Relaxed surfaces of HfTa2N (Immm)

Miller indices refer to the conventional cell with roughly a = 3.0 Å, b = 4.5 Å, c = 9.2 Å. A slab's termination, or an adsorbate's site, needn't be the most stable one. Unless it was free, the lattice is the bulk crystal's, which may come from another functional.

A (103) slab (7 Hf, 7 N and 14 Ta atoms), relaxed in r2SCAN+rVV10:
28
Lattice="4.5649 0 0 -2.2824 6.3524 0 0 0 27.7125" pbc="T T F"
N 0 4.099 7.165
Hf 2.282 4.132 7.33
Ta 0 2.035 7.568
Ta 0 6.171 7.629
Hf 2.282 2.033 9.544
Ta 0 4.153 9.492
Ta 2.282 6.135 9.547
N 0 1.964 9.585
Ta 0 2.02 11.65
Hf 0 6.175 11.673
N 2.282 6.188 11.684
Ta 2.282 4.007 11.762
Ta 2.282 6.206 13.793
Ta 2.282 1.835 13.919
Hf 0 4.02 13.856
N 2.282 4.02 13.856
Ta 2.282 4.034 15.95
Hf 0 1.866 16.039
N 2.282 1.853 16.028
Ta 0 6.021 16.062
N 0 6.077 18.127
Ta 2.282 1.906 18.165
Ta 0 3.888 18.22
Hf 2.282 6.008 18.168
Ta 0 1.87 20.084
Ta 0 6.006 20.145
Hf 2.282 3.909 20.383
N 0 3.942 20.547

A (101) slab (5 Hf, 5 N and 10 Ta atoms), relaxed in r2SCAN+rVV10:
20
Lattice="4.5649 0 0 -2.2824 4.6866 0 0 0 28.3842" pbc="T T F"
Ta 2.282 1.587 8.137
N 0 4.359 8.519
Hf 2.282 4.432 8.657
Ta 0 2.511 9.39
Ta 2.282 0.353 10.692
N 0 3.067 11.422
Hf 2.282 3.087 11.403
Ta 0 1.127 12.173
Ta 0 3.698 13.444
N 0 1.744 14.192
Hf 2.282 1.744 14.192
Ta 2.282 4.477 14.94
Ta 0 2.36 16.211
N 0 0.421 16.962
Hf 2.282 0.401 16.981
Ta 2.282 3.134 17.692
Ta 0 0.977 18.994
Hf 0 3.742 19.727
N 2.282 3.815 19.865
Ta 2.282 1.901 20.247
